Relaxed structures from a DFT study of these cases:
- a 2-atom In cluster on bare α-Al2O3(0001)
- a single In adatom on bare α-Al2O3(0001)
- a 3-atom In cluster on bare α-Al2O3(0001)
- a 4-atom In cluster on bare α-Al2O3(0001)
- a 5-atom In cluster on bare α-Al2O3(0001)
- a 6-atom In cluster on bare α-Al2O3(0001)

They can include metastable forms and reference structures, such as a clean host or a free molecule. Learned potentials proposed many of the starting structures, and made any amorphous part.

A slab (Al56In2O84), relaxed in PBEsol with the first 35 atoms held:
142
Lattice="12.5758 0 0 -6.2879 10.891 0 0 0 25.3" pbc="T T F"
Al 0.001 0 2
Al 8.085 1.556 2
Al 3.594 3.112 2
Al -0.897 4.668 2
Al 7.187 6.224 2
Al 2.696 7.78 2
Al -1.796 9.336 2
O 11.002 0.59 2.137
O 1.299 1.069 2.137
O 3.871 1.453 2.137
O 6.511 2.146 2.137
O 9.383 2.625 2.137
O -0.621 3.009 2.137
O 2.019 3.702 2.137
O 4.892 4.181 2.137
O 7.464 4.565 2.137
O -2.472 5.258 2.137
O 0.401 5.737 2.137
O 2.972 6.121 2.137
O 5.612 6.814 2.137
O -4.091 7.293 2.137
O -1.519 7.677 2.137
O 1.121 8.369 2.137
O 3.994 8.848 2.137
O 6.565 9.233 2.137
O -3.37 9.925 2.137
O -0.498 10.404 2.137
O 2.074 10.789 2.137
Al 5.39 1.038 3.002
Al 0.899 2.593 3.002
Al 8.984 4.149 3.002
Al 4.492 5.705 3.002
Al 0.001 7.261 3.002
Al -4.49 8.817 3.002
Al 3.594 10.373 3.002
Al 2.694 0.518 3.297
Al 10.785 2.08 3.297
Al 6.29 3.64 3.3
Al 1.796 5.185 3.295
Al -2.695 6.741 3.303
Al 5.395 8.293 3.295
Al 0.893 9.849 3.29
O 4.286 0.057 4.292
O 6.809 0.562 4.307
O 9.595 0.936 4.291
O -0.22 1.604 4.306
O 2.316 2.106 4.303
O 5.108 2.481 4.291
O 7.853 3.171 4.31
O 10.378 3.666 4.296
O 0.61 4.031 4.284
O 3.376 4.739 4.281
O 5.893 5.233 4.291
O 8.69 5.598 4.301
O -1.122 6.289 4.294
O 1.386 6.781 4.27
O 4.207 7.181 4.293
O 6.974 7.849 4.287
O -3.093 8.334 4.287
O -0.29 8.727 4.298
O 2.485 9.402 4.279
O 5 9.902 4.292
O -4.767 10.271 4.286
Al 8.103 1.569 5.217
Al 3.602 3.139 5.196
Al -0.899 4.663 5.196
Al 7.181 6.236 5.209
Al 2.668 7.764 5.159
Al -1.815 9.318 5.205
Al -6.258 10.873 5.208
Al 5.394 1.032 5.523
Al 3.604 10.375 5.512
Al 0.897 2.586 5.603
Al 8.969 4.168 5.621
Al 4.503 5.72 5.639
Al -0.013 7.252 5.633
Al -4.485 8.806 5.614
O 2.963 6.365 6.434
O 1.311 8.271 6.447
O 8.427 0.073 6.528
O 1.109 0.967 6.507
O 9.171 2.539 6.503
O -0.61 3.208 6.511
O 2.202 3.576 6.484
O 4.706 4.075 6.464
O 7.453 4.774 6.53
O -2.3 5.152 6.509
O 0.221 5.615 6.462
O 5.807 6.729 6.482
O 8.309 7.2 6.517
O -1.511 7.913 6.499
O 6.589 9.445 6.495
O -3.193 9.806 6.497
O -0.662 10.351 6.535
O 11.113 0.451 6.554
O 3.952 1.614 6.552
O 6.635 1.974 6.583
O 3.808 8.847 6.557
Al 2.704 0.497 7.536
Al 10.778 2.107 7.544
Al 1.809 5.203 7.455
Al -2.679 6.748 7.532
Al 5.411 8.279 7.547
Al 0.899 9.799 7.456
Al 6.245 3.703 7.584
Al 2.697 7.757 7.747
Al 8.091 1.583 7.846
Al 3.601 3.164 7.81
Al -0.879 4.714 7.797
Al 7.153 6.226 7.82
Al -1.779 9.299 7.832
Al -6.265 10.881 7.826
Al 5.373 1.067 8.21
Al 3.634 10.376 8.182
O 6.943 0.415 8.643
O 9.612 1.127 8.639
O 2.484 2.012 8.637
O 5.114 2.711 8.647
O 3.199 4.699 8.59
O -1.269 6.232 8.646
O 1.538 6.686 8.576
O 4.206 7.34 8.596
O 2.303 9.321 8.637
O 5.177 9.772 8.638
O -2.168 10.852 8.631
O -0.396 1.532 8.657
Al 0.905 2.609 8.747
O 7.676 3.107 8.688
O -2.003 3.584 8.671
O 0.644 4.283 8.666
O 5.993 5.168 8.7
O 8.698 5.832 8.678
O 6.787 7.75 8.694
O -2.901 8.217 8.701
O -0.231 8.868 8.684
O -4.748 10.48 8.688
Al 8.99 4.173 8.813
Al -4.481 8.813 8.814
Al 4.434 5.744 9.257
Al 0.005 7.214 9.312
In 1.011 9.947 10.618
In 2.208 6.443 10.884

A slab (Al56In2O84), relaxed in rev-vdW-DF2 with the first 35 atoms held:
142
Lattice="12.5758 0 0 -6.2879 10.891 0 0 0 25.3" pbc="T T F"
Al 0.001 0 2
Al 8.085 1.556 2
Al 3.594 3.112 2
Al -0.897 4.668 2
Al 7.187 6.224 2
Al 2.696 7.78 2
Al -1.796 9.336 2
O 11.002 0.59 2.137
O 1.299 1.069 2.137
O 3.871 1.453 2.137
O 6.511 2.146 2.137
O 9.383 2.625 2.137
O -0.621 3.009 2.137
O 2.019 3.702 2.137
O 4.892 4.181 2.137
O 7.464 4.565 2.137
O -2.472 5.258 2.137
O 0.401 5.737 2.137
O 2.972 6.121 2.137
O 5.612 6.814 2.137
O -4.091 7.293 2.137
O -1.519 7.677 2.137
O 1.121 8.369 2.137
O 3.994 8.848 2.137
O 6.565 9.233 2.137
O -3.37 9.925 2.137
O -0.498 10.404 2.137
O 2.074 10.789 2.137
Al 5.39 1.038 3.002
Al 0.899 2.593 3.002
Al 8.984 4.149 3.002
Al 4.492 5.705 3.002
Al 0.001 7.261 3.002
Al -4.49 8.817 3.002
Al 3.594 10.373 3.002
Al 2.694 0.518 3.304
Al 10.785 2.079 3.305
Al 6.29 3.64 3.307
Al 1.795 5.185 3.302
Al -2.695 6.741 3.309
Al 5.395 8.293 3.303
Al 0.894 9.849 3.298
O 4.286 0.058 4.302
O 6.809 0.562 4.317
O 9.595 0.936 4.301
O -0.22 1.603 4.316
O 2.316 2.107 4.313
O 5.106 2.483 4.302
O 7.853 3.17 4.317
O 10.379 3.665 4.303
O 0.609 4.032 4.294
O 3.375 4.739 4.288
O 5.894 5.234 4.298
O 8.69 5.598 4.308
O -1.121 6.287 4.302
O 1.388 6.782 4.279
O 4.205 7.182 4.303
O 6.974 7.847 4.296
O -3.092 8.334 4.296
O -0.29 8.728 4.307
O 2.485 9.4 4.291
O 5 9.901 4.304
O -4.767 10.27 4.295
Al 8.103 1.568 5.224
Al 3.6 3.141 5.206
Al -0.9 4.662 5.206
Al 7.182 6.234 5.218
Al 2.669 7.764 5.175
Al -1.815 9.32 5.215
Al -6.258 10.872 5.218
Al 5.393 1.034 5.545
Al 3.604 10.374 5.536
Al 0.897 2.586 5.624
Al 8.971 4.168 5.637
Al -0.013 7.251 5.647
Al -4.485 8.804 5.633
Al 4.503 5.722 5.651
O 8.418 0.074 6.544
O 1.112 0.961 6.523
O 9.174 2.535 6.517
O -0.615 3.209 6.526
O 2.203 3.581 6.5
O 4.707 4.078 6.482
O 7.452 4.773 6.54
O -2.297 5.152 6.521
O 0.224 5.615 6.483
O 2.964 6.363 6.457
O 5.806 6.73 6.501
O 8.312 7.193 6.531
O -1.514 7.91 6.516
O 1.309 8.271 6.468
O 6.585 9.443 6.512
O -3.191 9.808 6.513
O 11.116 0.455 6.575
O 3.945 1.616 6.573
O 6.636 1.986 6.599
O 3.81 8.843 6.58
O -0.662 10.349 6.552
Al 1.807 5.204 7.477
Al -2.68 6.744 7.547
Al 0.897 9.798 7.474
Al 2.7 0.496 7.551
Al 10.78 2.108 7.559
Al 6.249 3.703 7.592
Al 5.413 8.277 7.566
Al 3.595 3.168 7.829
Al -0.881 4.71 7.816
Al 7.161 6.225 7.837
Al 2.695 7.754 7.779
Al -6.261 10.882 7.843
Al 8.093 1.587 7.857
Al -1.782 9.297 7.851
Al 5.368 1.071 8.276
Al 3.636 10.373 8.251
O 3.2 4.702 8.619
O 1.533 6.688 8.613
O 4.208 7.336 8.629
O 6.943 0.423 8.668
O 9.61 1.13 8.666
O -0.391 1.532 8.684
O 2.479 2.016 8.668
O 5.11 2.72 8.674
O 7.682 3.107 8.716
O -2.007 3.585 8.699
O 0.64 4.275 8.697
O 6.001 5.168 8.717
O 8.7 5.822 8.705
O -1.27 6.229 8.667
O 6.796 7.75 8.719
O -2.908 8.219 8.727
O -0.237 8.869 8.708
O 2.301 9.321 8.67
O 5.185 9.771 8.67
O -4.748 10.476 8.716
O -2.172 10.85 8.66
Al 0.905 2.606 8.859
Al 8.991 4.17 8.912
Al -4.482 8.814 8.917
Al 4.446 5.738 9.286
Al -0.004 7.216 9.344
In 0.999 10.001 10.684
In 2.193 6.389 10.96

A slab (Al56In3O84, net moment 1 μB), relaxed in r2SCAN+rVV10 with the first 35 atoms held:
143
Lattice="12.5758 0 0 -6.2879 10.891 0 0 0 25.3" pbc="T T F"
Al 0.001 0 2
Al 8.085 1.556 2
Al 3.594 3.112 2
Al -0.897 4.668 2
Al 7.187 6.224 2
Al 2.696 7.78 2
Al -1.796 9.336 2
O 11.002 0.59 2.137
O 1.299 1.069 2.137
O 3.871 1.453 2.137
O 6.511 2.146 2.137
O 9.383 2.625 2.137
O -0.621 3.009 2.137
O 2.019 3.702 2.137
O 4.892 4.181 2.137
O 7.464 4.565 2.137
O -2.472 5.258 2.137
O 0.401 5.737 2.137
O 2.972 6.121 2.137
O 5.612 6.814 2.137
O -4.091 7.293 2.137
O -1.519 7.677 2.137
O 1.121 8.369 2.137
O 3.994 8.848 2.137
O 6.565 9.233 2.137
O -3.37 9.925 2.137
O -0.498 10.404 2.137
O 2.074 10.789 2.137
Al 5.39 1.038 3.002
Al 0.899 2.593 3.002
Al 8.984 4.149 3.002
Al 4.492 5.705 3.002
Al 0.001 7.261 3.002
Al -4.49 8.817 3.002
Al 3.594 10.373 3.002
Al 2.687 0.518 3.278
Al 10.784 2.074 3.282
Al 6.292 3.639 3.28
Al 1.795 5.191 3.285
Al -2.696 6.739 3.28
Al 5.392 8.298 3.287
Al 0.903 9.846 3.275
O 4.287 0.06 4.271
O 6.797 0.573 4.283
O 9.602 0.932 4.279
O -0.204 1.613 4.282
O 2.323 2.115 4.3
O 5.095 2.492 4.285
O 7.854 3.156 4.299
O 10.38 3.664 4.279
O 0.616 4.035 4.276
O 3.375 4.74 4.281
O 5.891 5.229 4.283
O 8.686 5.587 4.274
O -1.113 6.287 4.275
O 1.402 6.793 4.278
O 4.201 7.161 4.289
O 6.967 7.84 4.282
O -3.1 8.332 4.261
O -0.288 8.735 4.282
O 2.483 9.404 4.278
O 4.994 9.898 4.279
O -4.777 10.271 4.277
Al -1.827 9.31 5.146
Al 8.119 1.54 5.186
Al 3.593 3.153 5.193
Al -0.896 4.665 5.172
Al 7.186 6.223 5.187
Al 2.693 7.789 5.189
Al 6.29 10.884 5.184
Al 5.39 1.04 5.469
Al 0.904 2.591 5.591
Al 8.972 4.149 5.589
Al 4.489 5.729 5.6
Al 0.007 7.254 5.614
Al -4.505 8.808 5.618
Al 3.611 10.364 5.591
O 0.224 5.613 6.442
O -1.511 7.923 6.433
O -3.174 9.822 6.431
O 8.374 0.111 6.472
O 11.177 0.478 6.487
O 1.127 0.966 6.483
O 3.958 1.607 6.54
O 9.173 2.52 6.483
O -0.608 3.204 6.477
O 2.209 3.573 6.496
O 4.695 4.103 6.478
O 7.466 4.767 6.495
O -2.303 5.138 6.459
O 2.969 6.337 6.498
O 5.787 6.71 6.494
O 8.31 7.176 6.452
O 1.308 8.278 6.452
O 3.81 8.762 6.501
O 6.561 9.454 6.465
O -0.674 10.404 6.531
O 6.598 1.985 6.565
Al -2.682 6.749 7.447
Al 0.922 9.829 7.438
Al 2.668 0.468 7.455
Al 10.797 2.068 7.481
Al 6.277 3.682 7.535
Al 1.765 5.227 7.512
Al 5.411 8.305 7.508
Al -0.891 4.689 7.745
Al -1.804 9.316 7.724
Al 8.104 1.556 7.799
Al 3.582 3.153 7.8
Al 7.207 6.272 7.779
Al 2.661 7.772 7.786
Al -6.257 10.858 7.78
Al 5.385 1.081 8.034
O -1.28 6.226 8.541
O 6.92 0.437 8.603
O 9.615 1.134 8.643
O -0.387 1.504 8.629
O 2.463 1.988 8.616
O 5.109 2.696 8.598
O 7.697 3.092 8.633
O -2.01 3.562 8.609
O 0.617 4.25 8.63
O 6.069 5.157 8.649
O 8.725 5.823 8.632
O 1.494 6.71 8.635
O 4.199 7.383 8.647
O 6.827 7.792 8.625
O -2.937 8.243 8.575
O -0.262 8.9 8.588
O 2.289 9.327 8.633
O -4.729 10.418 8.632
O -2.172 10.883 8.59
O 3.181 4.672 8.653
O 5.184 9.783 8.653
Al 0.888 2.595 8.809
Al 8.997 4.164 8.783
Al 4.49 5.732 8.829
Al 3.616 10.369 8.817
Al -0.061 7.251 9.223
Al -4.478 8.789 9.261
In 0.469 10.156 10.732
In 3.155 0.427 10.821
In -2.194 8.247 10.932

A slab (Al56In3O84, net moment 1 μB), relaxed in r2SCAN+rVV10 with the first 35 atoms held:
143
Lattice="12.5758 0 0 -6.2879 10.891 0 0 0 25.3" pbc="T T F"
Al 0.001 0 2
Al 8.085 1.556 2
Al 3.594 3.112 2
Al -0.897 4.668 2
Al 7.187 6.224 2
Al 2.696 7.78 2
Al -1.796 9.336 2
O 11.002 0.59 2.137
O 1.299 1.069 2.137
O 3.871 1.453 2.137
O 6.511 2.146 2.137
O 9.383 2.625 2.137
O -0.621 3.009 2.137
O 2.019 3.702 2.137
O 4.892 4.181 2.137
O 7.464 4.565 2.137
O -2.472 5.258 2.137
O 0.401 5.737 2.137
O 2.972 6.121 2.137
O 5.612 6.814 2.137
O -4.091 7.293 2.137
O -1.519 7.677 2.137
O 1.121 8.369 2.137
O 3.994 8.848 2.137
O 6.565 9.233 2.137
O -3.37 9.925 2.137
O -0.498 10.404 2.137
O 2.074 10.789 2.137
Al 5.39 1.038 3.002
Al 0.899 2.593 3.002
Al 8.984 4.149 3.002
Al 4.492 5.705 3.002
Al 0.001 7.261 3.002
Al -4.49 8.817 3.002
Al 3.594 10.373 3.002
Al 2.697 0.516 3.281
Al 10.772 2.07 3.284
Al 6.291 3.631 3.286
Al 1.805 5.184 3.273
Al -2.701 6.745 3.281
Al 5.393 8.298 3.281
Al 0.901 9.861 3.28
O 4.272 0.07 4.273
O 6.786 0.563 4.275
O 9.586 0.928 4.277
O -0.209 1.622 4.282
O 2.299 2.13 4.278
O 5.107 2.489 4.272
O 7.879 3.169 4.286
O 10.4 3.662 4.298
O 0.596 4.056 4.295
O 3.369 4.719 4.282
O 5.897 5.225 4.282
O 8.704 5.598 4.282
O -1.112 6.284 4.279
O 1.397 6.79 4.27
O 4.212 7.146 4.259
O 6.988 7.845 4.274
O -3.072 8.346 4.295
O -0.298 8.713 4.283
O 2.46 9.384 4.286
O 4.988 9.89 4.271
O -4.78 10.285 4.293
Al 8.079 1.546 5.193
Al 3.619 3.103 5.182
Al -0.918 4.679 5.199
Al 7.195 6.226 5.184
Al 2.726 7.764 5.15
Al -1.796 9.374 5.195
Al 6.259 10.878 5.187
Al 0.9 2.593 5.505
Al -0.006 7.27 5.492
Al 5.398 1.049 5.598
Al 8.975 4.129 5.602
Al 4.514 5.7 5.615
Al -4.486 8.819 5.594
Al 3.574 10.371 5.624
O 11.182 0.481 6.444
O 2.966 6.338 6.422
O 5.805 6.723 6.447
O 3.785 8.715 6.427
O 8.335 0.107 6.461
O 1.117 1.057 6.532
O 3.881 1.669 6.469
O 6.682 2.043 6.489
O 9.208 2.513 6.502
O 2.14 3.584 6.5
O 4.685 4.067 6.465
O 7.472 4.771 6.48
O -2.285 5.114 6.479
O 0.218 5.697 6.498
O 8.31 7.198 6.486
O -1.447 7.838 6.542
O 1.206 8.199 6.548
O 6.58 9.454 6.468
O -3.182 9.812 6.485
O -0.694 10.318 6.472
O -0.526 3.199 6.576
Al 1.845 5.213 7.386
Al 2.709 0.537 7.511
Al 6.277 3.646 7.501
Al -2.723 6.728 7.522
Al 5.368 8.291 7.465
Al 0.902 9.885 7.525
Al 10.735 2.003 7.555
Al 2.727 7.784 7.738
Al 8.091 1.534 7.786
Al 3.617 3.139 7.789
Al -0.931 4.663 7.819
Al 7.142 6.219 7.768
Al -1.802 9.368 7.803
Al 6.237 10.865 7.788
Al -0.027 7.308 8.136
Al 0.872 2.561 8.188
O -0.415 1.515 8.612
O 2.458 2.04 8.587
O 7.676 3.07 8.639
O 0.66 4.248 8.623
O 3.21 4.706 8.602
O 6.014 5.127 8.597
O 8.681 5.798 8.635
O -1.28 6.21 8.598
O 1.54 6.661 8.59
O 4.216 7.315 8.598
O 6.768 7.753 8.634
O -2.933 8.236 8.623
O -0.275 8.936 8.606
O 2.322 9.308 8.566
O 5.104 9.763 8.568
O -4.78 10.472 8.606
O 6.95 0.459 8.655
O 9.587 1.055 8.654
O 5.111 2.707 8.655
O -2.045 3.547 8.655
O -2.202 10.886 8.653
Al 5.386 1.055 8.847
Al 8.958 4.143 8.831
Al -4.507 8.819 8.788
Al 3.584 10.321 9.209
Al 4.528 5.709 9.286
In 1.709 5.226 10.46
In 3.761 8.151 11.021
In 4.148 5.321 12.296

A slab (Al56In3O84, net moment 1 μB), relaxed in r2SCAN+rVV10 with the first 35 atoms held:
143
Lattice="12.5758 0 0 -6.2879 10.891 0 0 0 25.3" pbc="T T F"
Al 0.001 0 2
Al 8.085 1.556 2
Al 3.594 3.112 2
Al -0.897 4.668 2
Al 7.187 6.224 2
Al 2.696 7.78 2
Al -1.796 9.336 2
O 11.002 0.59 2.137
O 1.299 1.069 2.137
O 3.871 1.453 2.137
O 6.511 2.146 2.137
O 9.383 2.625 2.137
O -0.621 3.009 2.137
O 2.019 3.702 2.137
O 4.892 4.181 2.137
O 7.464 4.565 2.137
O -2.472 5.258 2.137
O 0.401 5.737 2.137
O 2.972 6.121 2.137
O 5.612 6.814 2.137
O -4.091 7.293 2.137
O -1.519 7.677 2.137
O 1.121 8.369 2.137
O 3.994 8.848 2.137
O 6.565 9.233 2.137
O -3.37 9.925 2.137
O -0.498 10.404 2.137
O 2.074 10.789 2.137
Al 5.39 1.038 3.002
Al 0.899 2.593 3.002
Al 8.984 4.149 3.002
Al 4.492 5.705 3.002
Al 0.001 7.261 3.002
Al -4.49 8.817 3.002
Al 3.594 10.373 3.002
Al 2.703 0.522 3.283
Al 10.782 2.084 3.283
Al 6.285 3.631 3.284
Al 1.796 5.184 3.284
Al -2.688 6.74 3.286
Al 5.387 8.292 3.273
Al 0.893 9.853 3.283
O 4.276 0.046 4.296
O 6.811 0.557 4.303
O 9.592 0.936 4.292
O -0.233 1.611 4.296
O 2.294 2.107 4.279
O 5.107 2.472 4.277
O 7.868 3.192 4.282
O 10.38 3.682 4.285
O 0.605 4.032 4.278
O 3.377 4.725 4.277
O 5.887 5.225 4.271
O 8.691 5.625 4.302
O -1.116 6.286 4.279
O 1.396 6.777 4.264
O 4.202 7.172 4.276
O 6.98 7.843 4.278
O -3.091 8.346 4.284
O -0.28 8.714 4.273
O 2.493 9.399 4.268
O 5.009 9.906 4.289
O -4.778 10.268 4.278
Al 0.022 0.009 5.191
Al 8.085 1.597 5.195
Al 3.596 3.099 5.178
Al -0.895 4.676 5.188
Al 7.158 6.213 5.18
Al 2.67 7.761 5.157
Al -1.768 9.315 5.199
Al -4.477 8.818 5.505
Al 3.589 10.373 5.494
Al 5.394 1.026 5.605
Al 0.89 2.604 5.595
Al 8.989 4.18 5.606
Al 4.48 5.685 5.612
Al 0.002 7.254 5.626
O 4.709 4.055 6.446
O 2.977 6.356 6.44
O 5.804 6.706 6.427
O 1.32 8.261 6.441
O 1.081 0.972 6.473
O 3.873 1.646 6.478
O 6.704 2.024 6.486
O 9.191 2.55 6.472
O -0.621 3.216 6.493
O 2.193 3.586 6.468
O 7.469 4.809 6.481
O -2.293 5.171 6.493
O 0.225 5.619 6.459
O -1.512 7.897 6.458
O 3.827 8.812 6.485
O 6.61 9.418 6.489
O -3.263 9.78 6.539
O -0.683 10.292 6.491
O 8.458 0.056 6.559
O 11.116 0.42 6.564
O 8.287 7.308 6.586
Al 5.383 8.249 7.368
Al 2.704 0.532 7.515
Al 10.767 2.132 7.528
Al 6.258 3.664 7.501
Al 1.813 5.195 7.467
Al -2.636 6.75 7.547
Al 0.89 9.796 7.535
Al 2.685 7.752 7.736
Al 0.015 0.021 7.809
Al 8.07 1.593 7.803
Al 3.601 3.138 7.758
Al -0.871 4.713 7.781
Al 7.145 6.205 7.806
Al -1.744 9.302 7.816
Al 3.556 10.421 8.141
Al -4.441 8.8 8.178
O 6.962 0.444 8.624
O 9.609 1.168 8.602
O -0.391 1.545 8.642
O 2.478 2.014 8.627
O 5.112 2.691 8.627
O 7.676 3.123 8.637
O -2.012 3.605 8.647
O 0.641 4.265 8.641
O 3.214 4.67 8.568
O 5.981 5.141 8.599
O 8.692 5.82 8.64
O -1.241 6.226 8.638
O 1.557 6.679 8.592
O 4.25 7.318 8.554
O 6.762 7.8 8.616
O -2.899 8.222 8.626
O -0.241 8.858 8.638
O 2.342 9.285 8.596
O 5.123 9.764 8.601
O -4.764 10.444 8.594
O -2.179 10.855 8.623
Al 5.393 1.036 8.814
Al 0.91 2.61 8.803
Al 8.985 4.173 8.844
Al 4.448 5.678 9.262
Al 0.016 7.254 9.25
In 5.31 8.409 10.429
In 2.075 6.827 11.063
In 4.838 6.021 12.269

A slab (Al56In3O84, net moment 1 μB), relaxed in r2SCAN+rVV10 with the first 35 atoms held:
143
Lattice="12.5758 0 0 -6.2879 10.891 0 0 0 25.3" pbc="T T F"
Al 0.001 0 2
Al 8.085 1.556 2
Al 3.594 3.112 2
Al -0.897 4.668 2
Al 7.187 6.224 2
Al 2.696 7.78 2
Al -1.796 9.336 2
O 11.002 0.59 2.137
O 1.299 1.069 2.137
O 3.871 1.453 2.137
O 6.511 2.146 2.137
O 9.383 2.625 2.137
O -0.621 3.009 2.137
O 2.019 3.702 2.137
O 4.892 4.181 2.137
O 7.464 4.565 2.137
O -2.472 5.258 2.137
O 0.401 5.737 2.137
O 2.972 6.121 2.137
O 5.612 6.814 2.137
O -4.091 7.293 2.137
O -1.519 7.677 2.137
O 1.121 8.369 2.137
O 3.994 8.848 2.137
O 6.565 9.233 2.137
O -3.37 9.925 2.137
O -0.498 10.404 2.137
O 2.074 10.789 2.137
Al 5.39 1.038 3.002
Al 0.899 2.593 3.002
Al 8.984 4.149 3.002
Al 4.492 5.705 3.002
Al 0.001 7.261 3.002
Al -4.49 8.817 3.002
Al 3.594 10.373 3.002
Al 2.689 0.522 3.281
Al 10.782 2.071 3.283
Al 6.29 3.636 3.282
Al 1.799 5.184 3.282
Al -2.701 6.74 3.281
Al 5.392 8.3 3.285
Al 0.907 9.853 3.275
O 4.278 0.064 4.278
O 6.786 0.57 4.275
O 9.598 0.929 4.267
O -0.199 1.625 4.272
O 2.316 2.124 4.292
O 5.095 2.49 4.285
O 7.851 3.159 4.295
O 10.375 3.666 4.276
O 0.606 4.062 4.296
O 3.376 4.736 4.273
O 5.894 5.228 4.278
O 8.689 5.593 4.278
O -1.111 6.284 4.287
O 1.399 6.794 4.278
O 4.21 7.154 4.272
O 6.982 7.837 4.279
O -3.074 8.33 4.293
O -0.302 8.72 4.29
O 2.47 9.386 4.281
O 4.998 9.892 4.277
O -4.769 10.266 4.277
Al 0.008 0.003 5.181
Al 8.111 1.539 5.177
Al 3.593 3.145 5.194
Al -0.926 4.651 5.192
Al 7.183 6.219 5.185
Al 2.721 7.771 5.185
Al -1.814 9.35 5.191
Al 5.385 1.046 5.506
Al 0.004 7.26 5.502
Al 0.901 2.595 5.599
Al 8.964 4.139 5.598
Al 4.497 5.717 5.597
Al -4.499 8.805 5.595
Al 3.616 10.37 5.621
O 8.352 0.115 6.421
O 11.207 0.498 6.432
O 1.131 0.973 6.476
O 3.935 1.625 6.533
O 9.169 2.514 6.469
O -0.614 3.233 6.479
O 2.207 3.593 6.484
O 4.699 4.096 6.471
O 7.455 4.764 6.484
O -2.31 5.131 6.468
O 0.214 5.721 6.534
O 2.984 6.336 6.466
O 5.79 6.713 6.481
O 8.308 7.184 6.485
O 1.239 8.245 6.498
O 3.785 8.732 6.46
O 6.579 9.437 6.47
O -3.18 9.786 6.471
O -0.68 10.352 6.491
O 6.6 1.976 6.57
O -1.433 7.862 6.562
Al 0.953 9.876 7.388
Al 2.669 0.511 7.512
Al 10.766 2.03 7.494
Al 6.277 3.655 7.521
Al 1.821 5.205 7.509
Al -2.727 6.706 7.522
Al 5.373 8.328 7.5
Al 8.132 1.524 7.8
Al 3.584 3.143 7.797
Al -0.924 4.636 7.792
Al 7.17 6.232 7.764
Al 2.723 7.813 7.799
Al -1.826 9.342 7.803
Al 6.252 10.883 7.763
Al 5.376 1.088 8.196
Al -0.022 7.218 8.187
O 6.928 0.412 8.609
O 9.634 1.065 8.577
O -0.395 1.527 8.623
O 2.462 2.013 8.624
O 5.107 2.722 8.614
O 7.688 3.06 8.627
O 10.533 3.531 8.634
O 0.624 4.247 8.614
O 6.059 5.132 8.646
O 8.679 5.783 8.642
O -1.319 6.18 8.6
O 1.564 6.703 8.586
O 4.221 7.368 8.648
O 6.779 7.75 8.634
O -2.942 8.226 8.639
O -0.248 8.902 8.61
O 2.313 9.374 8.602
O 5.121 9.795 8.578
O -4.784 10.472 8.628
O -2.179 10.881 8.595
O 3.195 4.662 8.652
Al 0.893 2.594 8.824
Al -4.513 8.82 8.838
Al 8.97 4.131 8.852
Al 4.493 5.72 8.864
Al 3.653 10.389 9.335
In 0.796 9.767 10.46
In 3.188 10.172 12.08
In 0.934 10.108 13.925
